Relaxed crystal structures

HfSe2 (P63mc), relaxed in PBE:
{"group": "P6_3mc", "cell": {"a": 3.774, "c": 14.391}, "sites": [["Hf", "2b", "1/3", "2/3", 0], ["Se", "2a", 0, 0, 0.1095], ["Se", "2b", "1/3", "2/3", 0.3905]]}

YHSe (P63/mmc), relaxed in PBE:
{"group": "P6_3/mmc", "cell": {"a": 3.849, "c": 7.85}, "sites": [["Y", "2c", "1/3", "2/3", 0.25], ["H", "2d", "1/3", "2/3", 0.75], ["Se", "2a", 0, 0, 0]]}

YHS (P63/mmc), relaxed in PBE:
{"group": "P6_3/mmc", "cell": {"a": 3.766, "c": 7.422}, "sites": [["Y", "2c", "1/3", "2/3", 0.25], ["H", "2d", "1/3", "2/3", 0.75], ["S", "2a", 0, 0, 0]]}

CsNaSe (P63/mmc), relaxed in PBE:
{"group": "P6_3/mmc", "cell": {"a": 4.991, "c": 10.217}, "sites": [["Cs", "2a", 0, 0, 0], ["Na", "2c", "1/3", "2/3", 0.25], ["Se", "2d", "1/3", "2/3", 0.75]]}

CsKS (P63mc), relaxed in PBE:
{"group": "P6_3mc", "cell": {"a": 5.364, "c": 8.801}, "sites": [["Cs", "2a", 0, 0, 0], ["S", "2b", "1/3", "2/3", 0.1942], ["K", "2b", "1/3", "2/3", 0.777]]}

CsNaO (P63mc), relaxed in PBE:
{"group": "P6_3mc", "cell": {"a": 3.959, "c": 11.412}, "sites": [["Cs", "2a", 0, 0, 0], ["O", "2b", "1/3", "2/3", 0.1492], ["Na", "2b", "1/3", "2/3", 0.7092]]}

NaSrP (P63mc), relaxed in PBE:
{"group": "P6_3mc", "cell": {"a": 4.753, "c": 7.883}, "sites": [["Sr", "2a", 0, 0, 0], ["P", "2b", "1/3", "2/3", 0.2061], ["Na", "2b", "1/3", "2/3", 0.7696]]}
